Relaxed structures: Pnma YScO3(001) on P-3m1 BaMg2Sb2(10-11)

2 cells of YScO3(001) on 2 of BaMg2Sb2(10-11), with [1-10] along [2-1-1-3]; the film is strained by +1.6% and −4.8% in the plane and +1.3% along its normal. The learned potential PET-MAD placed the film on the substrate, for up to three pairs of terminations. DFT then relaxed up to 6 Å on each side of the interface, with the rest of the substrate held and the rest of the film rigid, and the same atoms of each slab alone.

The interface (12 Ba, 24 Mg, 84 O, 24 Sb, 28 Sc and 28 Y atoms), relaxed in r2SCAN+rVV10:
200
Lattice="2.3879 9.1385 0 -9.5518 0 0 0 0 53.76" pbc="T T F"
Mg -7.162 4.942 6.974
Mg -2.386 4.942 6.974
Sb -4.773 6.345 7.332
Sb 0.003 6.345 7.332
Ba -7.161 8.935 7.557
Ba -2.385 8.935 7.557
Sb -7.162 2.319 7.809
Sb -2.386 2.319 7.809
Mg -4.773 3.673 8.71
Mg 0.003 3.673 8.71
Mg -4.773 6.783 10.199
Mg 0.003 6.783 10.199
Sb -7.164 8.212 11.009
Sb -2.388 8.212 11.009
Ba -7.164 1.651 11.277
Ba -2.388 1.651 11.277
Sb -4.776 4.226 11.516
Sb 0 4.226 11.516
Mg -7.164 5.632 12.348
Mg -2.388 5.632 12.348
Mg -7.164 8.68 13.893
Mg -2.388 8.68 13.893
Sb -7.164 0.948 14.726
Sb -2.388 0.948 14.726
Ba -4.776 3.523 14.965
Ba 0 3.523 14.965
Sb -7.164 6.098 15.204
Sb -2.388 6.098 15.204
Mg -4.776 7.504 16.036
Mg 0 7.504 16.036
Mg -7.164 1.413 17.582
Mg -2.388 1.413 17.582
Sb -4.776 2.82 18.414
Sb 0 2.82 18.414
Ba -7.164 5.395 18.653
Ba -2.388 5.395 18.653
Sb -4.776 7.97 18.892
Sb 0 7.97 18.892
Mg -4.776 0.237 19.724
Mg 0 0.237 19.724
Mg -4.776 3.285 21.27
Mg 0 3.285 21.27
Sb -7.164 4.692 22.102
Sb -2.388 4.692 22.102
Ba -4.758 7.251 22.33
Ba -0.005 7.277 22.383
Sb -4.814 0.701 22.61
Sb 0.074 0.682 22.555
Mg -2.356 2.022 23.197
Mg -7.154 2.159 23.465
Mg -2.305 5.2 24.847
Mg -7.203 5.216 25.03
Sb -4.723 6.462 25.743
Sb -2.216 2.377 25.919
Sb -0.102 6.677 25.96
Ba -7.034 8.992 26.026
Ba -4.875 0.115 26.218
Sb -7.112 2.701 26.551
Mg -4.352 3.895 26.765
Mg -0.166 3.985 26.815
O 2.154 9.037 28.629
O -4.014 1.176 28.709
O -0.593 3.787 28.729
O -3.81 4.307 28.665
O -4.239 8.369 28.739
O -7.343 5.931 28.814
Y -5.122 6.202 29.038
Y -1.626 1.586 29.12
Sc 1.097 7.405 29.493
Sc -7.953 0.514 29.56
Sc -4.915 2.764 29.597
Y -8.002 3.946 29.556
Sc -1.98 5.034 29.558
Y -2.181 8.386 29.672
O -0.767 6.619 29.943
O -6.772 2.089 30.114
O -3.455 6.398 30.549
O -2.291 0.04 30.565
O 0.031 1.781 30.605
O -5.788 4.62 30.588
O -1.809 4.271 31.34
O -4.152 2.467 31.37
O 1.716 7.053 31.371
O -5.412 8.829 31.354
O 0.952 4.455 31.557
O -2.652 9.03 31.615
Sc -0.352 3.028 32.242
Y -3.877 4.511 32.216
Sc -6.891 5.372 32.246
Y 2.079 9.07 32.209
Sc -3.302 0.786 32.277
Y -0.404 6.187 32.31
Sc -3.968 7.605 32.269
Y -6.4 1.621 32.358
O -1.623 1.637 32.997
O -5.209 6.206 32.992
O -8.414 1.952 33.313
O -6.187 3.643 33.306
O -2.45 6.504 33.289
O -0.231 8.201 33.311
O -4.372 1.342 33.991
O -0.65 4.21 33.989
O -7.954 5.911 33.991
O -4.232 8.78 33.989
O -3.421 3.924 34.283
O -7.003 8.493 34.283
Y -8.177 3.898 34.944
Y -2.207 8.468 34.944
Sc -8.113 0.771 35.006
Sc -5.126 3.053 35.007
Sc -2.143 5.34 35.006
Sc 0.843 7.622 35.007
Y -2.079 2.211 35.07
Y -5.661 6.781 35.07
O -6.834 2.189 35.729
O -0.864 6.759 35.729
O -2.294 0.197 36.025
O -0.052 1.9 36.025
O -5.876 4.766 36.025
O -3.634 6.469 36.025
O -4.087 2.482 36.734
O -1.842 4.188 36.734
O -7.669 7.051 36.734
O -5.424 8.757 36.734
O 0.927 4.474 37.027
O -2.655 9.043 37.027
Y -3.871 4.497 37.687
Y 2.099 9.066 37.687
Sc -3.335 0.768 37.751
Y -6.387 1.613 37.81
Sc -0.352 3.056 37.751
Sc -6.917 5.338 37.751
Y -0.417 6.182 37.81
Sc -3.934 7.625 37.751
O -1.63 1.64 38.474
O -5.212 6.21 38.474
O -8.412 1.928 38.77
O -6.163 3.627 38.766
O -2.442 6.497 38.77
O -0.194 8.196 38.766
O -4.372 1.342 39.478
O -0.65 4.21 39.476
O -7.954 5.911 39.478
O -4.232 8.78 39.476
O -3.421 3.924 39.77
O -7.003 8.493 39.77
Y -8.177 3.898 40.431
Y -2.207 8.468 40.431
Sc -8.113 0.771 40.493
Sc -5.126 3.053 40.494
Sc -2.143 5.34 40.493
Sc 0.843 7.622 40.494
Y -2.079 2.211 40.557
Y -5.661 6.781 40.557
O -6.834 2.189 41.216
O -0.864 6.759 41.216
O -2.294 0.197 41.512
O -0.052 1.9 41.512
O -5.876 4.766 41.512
O -3.634 6.469 41.512
O -4.041 2.493 42.173
O -1.86 4.152 42.175
O -7.623 7.062 42.173
O -5.441 8.721 42.175
O 0.92 4.481 42.512
O -2.662 9.051 42.512
Y -3.892 4.531 43.099
Y 2.078 9.101 43.099
Sc -3.377 0.788 43.261
Y -6.394 1.625 43.313
Sc -0.36 3.098 43.258
Sc -6.959 5.357 43.261
Y -0.424 6.195 43.313
Sc -3.942 7.668 43.258
O -1.648 1.662 43.974
O -5.23 6.232 43.974
O -8.495 1.775 44.139
O -6.014 3.671 44.144
O -2.525 6.344 44.139
O -0.044 8.241 44.144
O -4.466 1.536 44.855
O -0.815 4.33 44.862
O 1.504 6.105 44.855
O -4.397 8.899 44.862
Sc -8.283 1.128 46.011
Y -2.064 2.216 46.008
Sc -5.423 3.318 46.013
Sc -2.313 5.698 46.011
Y -5.646 6.785 46.008
Sc 0.547 7.887 46.013
O -3.457 3.978 46.062
O -7.038 8.547 46.062
Y -5.129 0.021 46.34
Y 0.841 4.59 46.34
O -2.874 0.294 46.769
O -6.455 1.713 46.81
O 0.013 2.495 46.773
O -6.456 4.863 46.769
O -0.486 6.283 46.81
O -3.569 7.064 46.773

The strained slab of Pnma YScO3(001) alone (84 O, 28 Sc and 28 Y atoms), relaxed in r2SCAN+rVV10:
140
Lattice="2.3879 9.1385 0 -9.5518 0 0 0 0 32" pbc="T T F"
O -3.788 1.229 6.994
O -0.711 3.599 6.987
O -3.795 4.388 6.952
O -7.371 5.798 6.994
O -4.292 8.168 6.988
O 2.176 8.957 6.953
Y -1.541 1.511 7.417
Y -5.124 6.08 7.417
Sc -7.939 0.402 7.743
O -6.781 2.108 7.726
Sc -4.823 2.783 7.742
Y -8.181 3.868 7.748
Sc -1.97 4.971 7.744
O -0.811 6.677 7.731
Sc 1.148 7.352 7.743
Y -2.211 8.438 7.748
O 0.133 1.773 8.883
O -5.779 4.551 8.895
O -3.45 6.341 8.883
O 0.192 9.121 8.895
O -4.216 2.429 9.607
O -1.757 4.312 9.611
O 1.756 6.999 9.607
O -5.338 8.883 9.611
O 0.949 4.442 9.773
O -2.632 9.011 9.773
Y -3.852 4.476 10.445
Y 2.119 9.046 10.445
Sc -3.286 0.742 10.492
Sc -0.338 3.004 10.496
Sc -6.869 5.311 10.493
Sc -3.921 7.572 10.496
Y -6.352 1.565 10.645
Y -0.383 6.136 10.643
O -1.616 1.62 11.235
O -5.198 6.189 11.235
O -8.389 1.942 11.568
O -6.2 3.604 11.571
O -2.419 6.511 11.567
O -0.23 8.173 11.571
O -4.362 1.329 12.242
O -0.641 4.197 12.24
O -7.945 5.898 12.242
O -4.223 8.766 12.24
O -3.412 3.91 12.534
O -6.994 8.479 12.534
Y -8.167 3.885 13.195
Y -2.197 8.454 13.195
Sc -8.103 0.757 13.257
Y -2.069 2.198 13.321
Sc -5.117 3.039 13.258
Sc -2.134 5.327 13.257
Y -5.651 6.767 13.321
Sc 0.853 7.609 13.258
O -6.824 2.176 13.98
O -0.854 6.745 13.98
O -2.285 0.183 14.276
O -0.043 1.887 14.276
O -5.867 4.752 14.276
O -3.625 6.456 14.276
O -4.078 2.469 14.985
O -1.833 4.175 14.985
O -7.66 7.038 14.985
O -5.415 8.744 14.985
O 0.937 4.46 15.278
O -2.645 9.029 15.278
Y -3.861 4.483 15.937
Y 2.108 9.052 15.937
Sc -3.326 0.755 16.002
Sc -0.343 3.043 16.002
Sc -6.908 5.324 16.002
Sc -3.925 7.612 16.002
Y -6.377 1.599 16.061
Y -0.407 6.169 16.061
O -1.621 1.627 16.725
O -5.203 6.196 16.725
O -8.403 1.914 17.021
O -6.154 3.613 17.017
O -2.433 6.484 17.021
O -0.184 8.182 17.017
O -4.362 1.329 17.729
O -0.641 4.197 17.727
O -7.945 5.898 17.729
O -4.223 8.766 17.727
O -3.412 3.91 18.021
O -6.994 8.479 18.021
Sc -8.103 0.757 18.744
Sc -5.117 3.039 18.745
Y -8.167 3.885 18.682
Sc -2.134 5.327 18.744
Sc 0.853 7.609 18.745
Y -2.197 8.454 18.682
Y -2.069 2.198 18.808
Y -5.651 6.767 18.808
O -6.824 2.176 19.467
O -0.854 6.745 19.467
O -2.285 0.183 19.763
O -0.043 1.887 19.763
O -5.867 4.752 19.763
O -3.625 6.456 19.763
O -4.032 2.479 20.424
O -1.85 4.138 20.426
O -7.614 7.049 20.424
O -5.432 8.708 20.426
O 0.929 4.468 20.763
O -2.653 9.037 20.763
Y -3.883 4.518 21.35
Y 2.087 9.087 21.35
Sc -3.368 0.774 21.512
Sc -0.35 3.085 21.509
Sc -6.949 5.344 21.512
Sc -3.932 7.654 21.509
Y -6.384 1.612 21.564
Y -0.415 6.181 21.564
O -1.638 1.649 22.224
O -5.22 6.218 22.224
O -8.486 1.762 22.39
O -6.004 3.658 22.395
O -2.516 6.331 22.39
O -0.034 8.227 22.395
O -4.457 1.522 23.106
O -0.806 4.316 23.113
O 1.513 6.091 23.106
O -4.388 8.886 23.113
Sc -8.273 1.115 24.262
Y -2.055 2.203 24.259
Sc -5.414 3.305 24.264
O -3.447 3.964 24.313
Sc -2.303 5.684 24.262
Y -5.637 6.772 24.259
Sc 0.556 7.874 24.264
O -7.029 8.533 24.313
Y -5.12 0.007 24.591
Y 0.85 4.576 24.591
O -2.864 0.28 25.02
O 0.022 2.482 25.024
O -6.446 4.849 25.02
O -3.56 7.051 25.024
O -6.446 1.7 25.061
O -0.476 6.269 25.061
